Relaxed structures from a DFT study of interstitial Mg at the Frank partial of interstitial type in Si (Fd-3m)

They can include metastable forms and reference structures, such as a clean host or a free molecule. Learned potentials proposed many of the starting structures, and made any amorphous part.

The defect in the dipole's cell (MgSi624, charge +2), relaxed in r2SCAN:
625
Lattice="20.0514 -20.3168 -0.0005 20.2121 20.3168 -0.0013 0 0 15.3992" pbc="T T T"
Si 25.358 -12.393 0.021
Si 18.648 -9.756 0.019
Si 14.119 -9.158 0.004
Si 20.897 -9.01 0.04
Si 14.132 -6.767 0.043
Si 25.544 6.801 0.046
Si 18.794 9.021 0.039
Si 25.574 9.193 0.004
Si 21.041 9.773 0.018
Si 14.339 12.395 0.021
Si 25.371 -10.05 0.059
Si 27.656 -9.524 0.103
Si 27.652 -7.142 0.121
Si 20.917 -6.659 0.08
Si 29.919 -6.573 0.132
Si 23.197 -5.975 0.101
Si 16.367 -5.897 0.068
Si 23.231 -3.599 0.141
Si 16.377 -3.518 0.118
Si 11.798 -2.81 0.12
Si 18.655 -2.739 0.13
Si 21.019 2.75 0.13
Si 23.293 3.54 0.122
Si 16.445 3.605 0.141
Si 23.314 5.919 0.068
Si 16.489 5.98 0.1
Si 9.775 6.561 0.132
Si 18.766 6.67 0.08
Si 12.039 7.141 0.12
Si 12.037 9.523 0.103
Si 14.321 10.052 0.059
Si 29.943 -4.176 0.187
Si 25.52 -2.899 0.173
Si 18.7 -0.367 0.193
Si 20.973 0.378 0.196
Si 14.16 2.894 0.168
Si 27.807 2.932 0.212
Si 9.756 4.164 0.177
Si 25.485 -0.476 0.282
Si 14.171 0.473 0.28
Si 11.912 -0.294 0.425
Si 27.745 0.267 0.459
Si 8.303 -1.338 1.472
Si 31.403 1.344 1.466
Si 6.016 -1.136 1.597
Si 33.69 1.14 1.605
Si 35.858 -1.953 1.738
Si 33.748 -1.12 1.664
Si 5.957 1.126 1.655
Si 3.848 1.957 1.739
Si 37.831 1.983 1.741
Si 22.095 18.349 1.732
Si 19.763 -19.148 1.754
Si 17.57 -15.993 1.84
Si 6.387 -4.766 1.84
Si 8.504 -3.633 1.84
Si 31.193 3.639 1.845
Si 33.308 4.787 1.842
Si 22.133 16.008 1.835
Si 19.949 19.158 1.75
Si 24.119 -16.06 1.87
Si 19.763 -15.2 1.856
Si 26.442 -13.252 1.945
Si 13.082 -13.203 1.87
Si 19.756 -12.87 1.899
Si 15.267 -12.228 1.889
Si 21.991 -12.143 1.92
Si 15.272 -9.871 1.926
Si 10.809 -9.569 1.892
Si 17.501 -9.017 1.947
Si 10.854 -7.191 1.887
Si 33.337 -4.74 1.901
Si 35.631 -4.252 1.869
Si 6.363 4.74 1.898
Si 28.84 7.217 1.891
Si 22.189 9.035 1.947
Si 28.886 9.599 1.889
Si 24.415 9.895 1.926
Si 17.706 12.153 1.919
Si 24.429 12.251 1.886
Si 19.939 12.883 1.897
Si 26.612 13.226 1.866
Si 13.253 13.251 1.945
Si 19.94 15.214 1.854
Si 28.739 -10.442 2.032
Si 22.009 -9.808 1.962
Si 24.285 -9.184 1.986
Si 31.002 -7.498 2.044
Si 24.303 -6.82 2.023
Si 17.515 -6.656 1.989
Si 26.585 -6.207 2.049
Si 12.976 -6.029 1.971
Si 19.777 -5.883 2.008
Si 12.964 -3.593 2.035
Si 19.906 5.895 2.008
Si 26.704 6.082 1.979
Si 13.104 6.207 2.048
Si 22.166 6.674 1.99
Si 15.383 6.826 2.022
Si 8.693 7.496 2.042
Si 15.408 9.189 1.986
Si 17.682 9.818 1.961
Si 10.954 10.44 2.032
Si 26.618 -3.799 2.087
Si 19.805 -3.52 2.05
Si 28.897 -3.161 2.137
Si 22.093 -2.79 2.071
Si 15.224 -2.736 2.051
Si 22.111 -0.414 2.127
Si 17.563 0.422 2.126
Si 24.428 2.744 2.059
Si 17.586 2.798 2.069
Si 10.79 3.157 2.136
Si 19.872 3.532 2.052
Si 26.661 3.653 2.133
Si 13.067 3.8 2.083
Si 15.298 -0.341 2.178
Si 24.376 0.348 2.187
Si 28.821 -0.72 2.448
Si 10.877 0.719 2.425
Si 8.828 -0.068 3.335
Si 30.874 0.076 3.333
Si 5.04 -1.927 3.544
Si 32.54 -1.594 3.577
Si 2.886 -1.158 3.647
Si 36.816 1.168 3.647
Si 7.156 1.597 3.575
Si 34.661 1.94 3.551
Si 20.769 -18.341 3.682
Si 36.851 -1.144 3.663
Si 2.853 1.154 3.664
Si 18.937 18.352 3.678
Si 20.835 -15.999 3.776
Si 23.051 -15.261 3.798
Si 16.469 -15.225 3.766
Si 16.432 -12.904 3.81
Si 23.079 -12.948 3.842
Si 18.645 -12.097 3.827
Si 11.955 -10.228 3.817
Si 9.706 -6.538 3.803
Si 5.184 -4.216 3.756
Si 9.727 -4.148 3.787
Si 32.249 -3.879 3.819
Si 7.445 3.882 3.82
Si 29.964 4.169 3.79
Si 34.512 4.229 3.757
Si 29.99 6.56 3.803
Si 32.123 7.724 3.797
Si 27.738 10.252 3.816
Si 21.05 12.113 3.826
Si 27.785 12.617 3.794
Si 23.261 12.922 3.807
Si 16.616 12.956 3.841
Si 23.228 15.243 3.765
Si 16.649 15.269 3.797
Si 18.864 16.011 3.774
Si 25.358 -12.392 3.871
Si 25.371 -10.049 3.909
Si 18.647 -9.757 3.869
Si 14.115 -9.162 3.854
Si 20.896 -9.01 3.89
Si 14.131 -6.77 3.893
Si 20.918 -6.659 3.929
Si 16.366 -5.899 3.918
Si 23.316 5.918 3.919
Si 18.766 6.671 3.929
Si 25.546 6.803 3.903
Si 18.794 9.021 3.889
Si 25.574 9.193 3.855
Si 21.041 9.773 3.868
Si 14.32 10.053 3.909
Si 14.338 12.396 3.871
Si 27.656 -9.522 3.953
Si 27.652 -7.14 3.97
Si 29.916 -6.561 3.981
Si 23.197 -5.973 3.951
Si 29.937 -4.163 4.028
Si 23.237 -3.597 3.991
Si 16.377 -3.519 3.968
Si 25.523 -2.89 4.02
Si 11.798 -2.811 3.97
Si 18.654 -2.739 3.979
Si 18.701 -0.368 4.043
Si 20.976 0.377 4.045
Si 21.019 2.749 3.982
Si 27.902 2.822 3.994
Si 14.159 2.894 4.018
Si 23.291 3.537 3.98
Si 16.444 3.605 3.99
Si 9.757 4.164 4.027
Si 16.489 5.98 3.95
Si 9.775 6.561 3.982
Si 12.039 7.141 3.97
Si 12.037 9.523 3.953
Si 25.511 -0.469 4.134
Si 14.171 0.473 4.13
Si 11.912 -0.295 4.275
Si 27.767 0.303 4.284
Si 8.304 -1.338 5.322
Si 31.396 1.354 5.319
Si 6.016 -1.135 5.447
Si 33.744 -1.118 5.504
Si 5.958 1.126 5.506
Si 33.682 1.143 5.45
Si 19.754 -19.147 5.599
Si 35.853 -1.95 5.587
Si 3.849 1.957 5.589
Si 37.819 1.981 5.581
Si 22.093 18.349 5.581
Si 19.946 19.159 5.598
Si 24.12 -16.06 5.719
Si 17.562 -15.995 5.686
Si 19.757 -15.202 5.704
Si 13.083 -13.205 5.717
Si 19.755 -12.871 5.747
Si 15.265 -12.229 5.737
Si 10.807 -9.571 5.741
Si 10.854 -7.192 5.737
Si 6.388 -4.767 5.69
Si 33.335 -4.736 5.746
Si 35.629 -4.249 5.718
Si 8.505 -3.634 5.689
Si 31.193 3.648 5.687
Si 6.364 4.74 5.748
Si 33.308 4.785 5.689
Si 28.836 7.216 5.735
Si 28.886 9.595 5.739
Si 24.429 12.253 5.736
Si 19.939 12.884 5.746
Si 26.614 13.224 5.715
Si 19.94 15.214 5.703
Si 22.133 16.008 5.684
Si 26.442 -13.251 5.795
Si 21.989 -12.144 5.769
Si 15.272 -9.872 5.775
Si 22.008 -9.809 5.811
Si 24.284 -9.184 5.836
Si 17.5 -9.017 5.797
Si 17.515 -6.656 5.838
Si 12.975 -6.03 5.821
Si 26.714 6.055 5.821
Si 22.166 6.674 5.839
Si 22.189 9.035 5.796
Si 15.407 9.189 5.835
Si 17.681 9.818 5.811
Si 24.414 9.897 5.775
Si 17.706 12.153 5.768
Si 13.252 13.255 5.794
Si 28.739 -10.441 5.881
Si 31.001 -7.495 5.889
Si 24.304 -6.821 5.871
Si 26.584 -6.205 5.897
Si 19.777 -5.883 5.857
Si 26.62 -3.798 5.932
Si 12.964 -3.594 5.885
Si 19.806 -3.52 5.899
Si 22.094 -2.789 5.918
Si 15.224 -2.736 5.9
Si 24.457 2.747 5.902
Si 17.584 2.797 5.918
Si 19.869 3.532 5.901
Si 26.714 3.617 5.891
Si 13.067 3.8 5.933
Si 19.906 5.895 5.858
Si 13.104 6.207 5.897
Si 15.383 6.826 5.872
Si 8.693 7.496 5.892
Si 10.953 10.442 5.881
Si 28.897 -3.155 5.984
Si 22.116 -0.413 5.975
Si 15.298 -0.341 6.027
Si 17.563 0.422 5.974
Si 24.381 0.352 6.028
Si 10.79 3.157 5.986
Si 28.815 -0.715 6.276
Si 10.877 0.719 6.274
Si 8.828 -0.068 7.184
Si 30.868 0.073 7.175
Si 5.04 -1.926 7.393
Si 32.54 -1.592 7.421
Si 7.157 1.597 7.425
Si 34.663 1.941 7.393
Si 20.765 -18.341 7.528
Si 2.885 -1.158 7.496
Si 36.852 -1.144 7.509
Si 2.85 1.154 7.512
Si 36.817 1.168 7.495
Si 18.937 18.352 7.527
Si 20.835 -16 7.623
Si 23.051 -15.261 7.646
Si 16.468 -15.226 7.617
Si 5.183 -4.215 7.605
Si 9.727 -4.148 7.637
Si 29.963 4.172 7.63
Si 34.512 4.229 7.603
Si 29.989 6.562 7.647
Si 32.123 7.724 7.643
Si 27.784 12.616 7.644
Si 23.228 15.244 7.615
Si 16.649 15.269 7.644
Si 18.864 16.011 7.623
Si 16.432 -12.904 7.657
Si 23.079 -12.948 7.691
Si 25.358 -12.393 7.72
Si 18.645 -12.098 7.676
Si 11.955 -10.228 7.666
Si 18.647 -9.757 7.718
Si 14.115 -9.162 7.703
Si 20.896 -9.01 7.739
Si 14.131 -6.77 7.742
Si 9.706 -6.539 7.652
Si 32.25 -3.878 7.666
Si 7.445 3.882 7.669
Si 25.547 6.801 7.733
Si 18.794 9.021 7.739
Si 25.575 9.192 7.7
Si 21.041 9.773 7.717
Si 27.738 10.252 7.664
Si 21.05 12.113 7.675
Si 14.338 12.397 7.718
Si 23.261 12.923 7.657
Si 16.616 12.956 7.69
Si 25.371 -10.05 7.758
Si 27.656 -9.523 7.802
Si 27.652 -7.141 7.817
Si 20.918 -6.66 7.779
Si 29.916 -6.564 7.829
Si 23.197 -5.973 7.799
Si 16.366 -5.899 7.767
Si 23.236 -3.598 7.839
Si 16.377 -3.519 7.818
Si 11.798 -2.811 7.82
Si 18.654 -2.739 7.828
Si 21.021 2.749 7.827
Si 27.901 2.821 7.808
Si 23.295 3.536 7.812
Si 16.444 3.604 7.84
Si 23.317 5.917 7.766
Si 16.489 5.98 7.8
Si 9.775 6.561 7.832
Si 18.766 6.671 7.779
Si 12.039 7.141 7.819
Si 12.037 9.523 7.801
Si 14.32 10.054 7.758
Si 29.939 -4.167 7.867
Si 25.523 -2.891 7.864
Si 18.701 -0.368 7.892
Si 20.974 0.378 7.89
Si 14.159 2.894 7.868
Si 9.757 4.165 7.877
Si 25.512 -0.47 7.977
Si 14.171 0.473 7.979
Si 11.912 -0.295 8.125
Si 27.77 0.304 8.119
Si 8.303 -1.338 9.171
Si 31.4 1.35 9.155
Si 6.015 -1.136 9.296
Si 33.748 -1.12 9.345
Si 33.686 1.141 9.292
Si 19.758 -19.148 9.449
Si 35.857 -1.952 9.434
Si 5.957 1.126 9.354
Si 3.848 1.957 9.438
Si 37.825 1.982 9.426
Si 22.095 18.349 9.43
Si 19.948 19.158 9.446
Si 17.568 -15.994 9.532
Si 6.387 -4.765 9.539
Si 8.504 -3.633 9.539
Si 31.192 3.644 9.526
Si 33.307 4.788 9.536
Si 22.133 16.008 9.534
Si 24.119 -16.06 9.568
Si 19.762 -15.201 9.553
Si 26.441 -13.252 9.644
Si 13.082 -13.203 9.563
Si 19.756 -12.87 9.596
Si 15.266 -12.228 9.586
Si 21.99 -12.143 9.619
Si 15.272 -9.871 9.624
Si 10.809 -9.57 9.589
Si 17.501 -9.017 9.646
Si 10.855 -7.191 9.587
Si 33.337 -4.738 9.591
Si 35.631 -4.251 9.566
Si 6.363 4.74 9.597
Si 28.84 7.219 9.58
Si 22.189 9.035 9.645
Si 28.886 9.599 9.589
Si 24.415 9.895 9.622
Si 17.706 12.153 9.617
Si 24.429 12.251 9.585
Si 19.939 12.884 9.596
Si 26.612 13.226 9.563
Si 13.253 13.253 9.643
Si 19.94 15.214 9.552
Si 28.739 -10.442 9.73
Si 22.009 -9.809 9.66
Si 24.285 -9.184 9.685
Si 31.002 -7.499 9.736
Si 24.303 -6.821 9.72
Si 17.514 -6.656 9.688
Si 26.585 -6.208 9.745
Si 12.976 -6.029 9.67
Si 19.777 -5.883 9.706
Si 12.964 -3.593 9.735
Si 19.804 -3.52 9.749
Si 15.224 -2.736 9.75
Si 24.436 2.746 9.746
Si 19.872 3.532 9.748
Si 26.675 3.647 9.665
Si 19.906 5.895 9.707
Si 26.707 6.079 9.663
Si 13.104 6.207 9.747
Si 22.166 6.674 9.685
Si 15.383 6.826 9.721
Si 8.693 7.496 9.741
Si 15.408 9.189 9.684
Si 17.681 9.818 9.66
Si 10.954 10.439 9.73
Si 26.618 -3.799 9.777
Si 28.901 -3.17 9.826
Si 22.092 -2.791 9.765
Si 22.108 -0.415 9.822
Si 17.563 0.422 9.824
Si 17.586 2.798 9.768
Si 10.789 3.157 9.836
Si 13.067 3.8 9.783
Si 15.298 -0.341 9.877
Si 24.372 0.349 9.865
Si 28.829 -0.728 10.105
Si 10.877 0.719 10.124
Si 8.827 -0.068 11.034
Si 30.885 0.06 11.005
Si 5.04 -1.927 11.243
Si 34.678 1.947 11.226
Si 32.555 -1.603 11.267
Si 2.886 -1.158 11.346
Si 36.83 1.167 11.344
Si 7.155 1.596 11.274
Si 20.767 -18.341 11.378
Si 36.855 -1.146 11.356
Si 2.852 1.155 11.362
Si 34.525 4.234 11.442
Si 18.941 18.351 11.377
Si 20.835 -16 11.474
Si 23.051 -15.261 11.496
Si 16.481 -15.222 11.465
Si 16.434 -12.902 11.506
Si 23.079 -12.948 11.541
Si 18.647 -12.097 11.525
Si 11.956 -10.222 11.516
Si 9.706 -6.537 11.501
Si 5.184 -4.216 11.455
Si 9.727 -4.147 11.487
Si 32.257 -3.887 11.517
Si 7.445 3.882 11.519
Si 29.974 4.19 11.47
Si 29.99 6.582 11.501
Si 32.129 7.731 11.491
Si 27.736 10.256 11.512
Si 21.05 12.113 11.525
Si 27.783 12.62 11.493
Si 23.262 12.922 11.507
Si 16.617 12.955 11.54
Si 23.228 15.243 11.465
Si 16.65 15.268 11.493
Si 18.865 16.01 11.473
Si 25.358 -12.393 11.57
Si 25.371 -10.05 11.608
Si 18.648 -9.757 11.567
Si 14.118 -9.159 11.552
Si 20.896 -9.011 11.588
Si 14.132 -6.768 11.592
Si 20.915 -6.661 11.628
Si 23.195 -5.978 11.649
Si 16.367 -5.898 11.617
Si 27.829 2.9 11.602
Si 23.314 5.919 11.616
Si 16.489 5.98 11.65
Si 18.766 6.671 11.628
Si 25.543 6.802 11.585
Si 18.794 9.021 11.588
Si 25.574 9.194 11.55
Si 21.041 9.773 11.567
Si 14.321 10.052 11.607
Si 14.339 12.394 11.567
Si 27.656 -9.524 11.652
Si 27.652 -7.142 11.666
Si 29.919 -6.574 11.677
Si 29.946 -4.178 11.708
Si 23.227 -3.603 11.688
Si 16.377 -3.518 11.668
Si 25.516 -2.907 11.712
Si 11.798 -2.81 11.669
Si 18.654 -2.739 11.678
Si 18.7 -0.367 11.742
Si 20.974 0.378 11.74
Si 21.02 2.75 11.678
Si 14.16 2.894 11.717
Si 23.294 3.54 11.665
Si 16.445 3.605 11.69
Si 9.756 4.164 11.727
Si 9.775 6.561 11.682
Si 12.039 7.141 11.669
Si 12.037 9.522 11.652
Si 25.461 -0.488 11.83
Si 14.171 0.474 11.829
Si 27.724 0.222 11.934
Si 11.912 -0.294 11.975
Si 8.303 -1.338 13.021
Si 31.531 1.32 12.976
Si 6.016 -1.136 13.146
Si 33.758 -1.133 13.195
Si 5.957 1.126 13.205
Si 33.804 1.132 13.166
Si 19.76 -19.147 13.299
Si 35.872 -1.956 13.286
Si 3.848 1.957 13.288
Si 37.827 1.983 13.281
Si 22.094 18.349 13.281
Si 19.948 19.158 13.298
Si 24.119 -16.06 13.419
Si 17.568 -15.993 13.385
Si 19.763 -15.201 13.404
Si 13.086 -13.187 13.415
Si 19.756 -12.87 13.447
Si 15.274 -12.224 13.437
Si 10.81 -9.566 13.44
Si 10.854 -7.188 13.436
Si 6.387 -4.766 13.389
Si 33.34 -4.746 13.443
Si 35.634 -4.255 13.417
Si 8.504 -3.633 13.389
Si 31.245 3.676 13.364
Si 6.363 4.74 13.447
Si 33.359 4.806 13.391
Si 28.834 7.232 13.43
Si 28.884 9.61 13.438
Si 24.429 12.251 13.436
Si 19.939 12.883 13.446
Si 26.613 13.225 13.415
Si 19.94 15.214 13.402
Si 22.133 16.008 13.384
Si 26.441 -13.252 13.494
Si 21.99 -12.144 13.469
Si 15.274 -9.867 13.475
Si 22.008 -9.809 13.511
Si 24.284 -9.187 13.535
Si 17.503 -9.016 13.496
Si 17.515 -6.655 13.538
Si 12.976 -6.028 13.52
Si 26.706 6.089 13.517
Si 22.165 6.675 13.537
Si 22.189 9.036 13.496
Si 15.408 9.189 13.535
Si 17.682 9.818 13.51
Si 24.415 9.894 13.474
Si 17.706 12.152 13.468
Si 13.255 13.247 13.493
Si 28.739 -10.442 13.581
Si 31.003 -7.499 13.589
Si 24.3 -6.824 13.571
Si 26.582 -6.216 13.597
Si 19.777 -5.883 13.557
Si 26.603 -3.809 13.633
Si 12.964 -3.592 13.585
Si 19.804 -3.52 13.599
Si 22.092 -2.791 13.618
Si 15.224 -2.735 13.6
Si 24.434 2.747 13.601
Si 17.586 2.798 13.618
Si 19.872 3.532 13.599
Si 26.675 3.657 13.584
Si 13.067 3.8 13.633
Si 19.906 5.895 13.557
Si 13.104 6.207 13.597
Si 15.384 6.826 13.571
Si 8.693 7.496 13.591
Si 10.954 10.438 13.581
Si 28.896 -3.229 13.678
Si 22.104 -0.414 13.675
Si 15.299 -0.34 13.727
Si 17.564 0.422 13.674
Si 24.367 0.352 13.732
Mg 29.119 1.891 13.677
Si 10.789 3.157 13.686
Si 28.806 -0.802 14.023
Si 10.877 0.719 13.974
Si 8.828 -0.068 14.884
Si 30.909 0.049 14.863
Si 5.04 -1.926 15.093
Si 32.58 -1.619 15.121
Si 7.156 1.596 15.124
Si 34.696 1.951 15.129
Si 20.766 -18.341 15.23
Si 2.885 -1.158 15.196
Si 36.856 -1.146 15.214
Si 2.851 1.155 15.213
Si 36.844 1.166 15.203
Si 18.942 18.351 15.229
Si 20.836 -16 15.325
Si 23.052 -15.261 15.347
Si 16.483 -15.22 15.319
Si 5.183 -4.216 15.305
Si 9.727 -4.148 15.337
Si 29.984 4.207 15.349
Si 34.528 4.237 15.319
Si 29.991 6.596 15.341
Si 32.133 7.735 15.347
Si 27.783 12.619 15.345
Si 23.228 15.243 15.315
Si 16.651 15.268 15.347
Si 18.865 16.009 15.323
Si 16.435 -12.9 15.36
Si 23.079 -12.948 15.391
Si 18.648 -12.096 15.376
Si 11.957 -10.219 15.366
Si 9.706 -6.538 15.352
Si 32.255 -3.898 15.366
Si 7.445 3.882 15.369
Si 27.736 10.255 15.367
Si 21.05 12.113 15.375
Si 23.262 12.922 15.357
Si 16.617 12.954 15.39
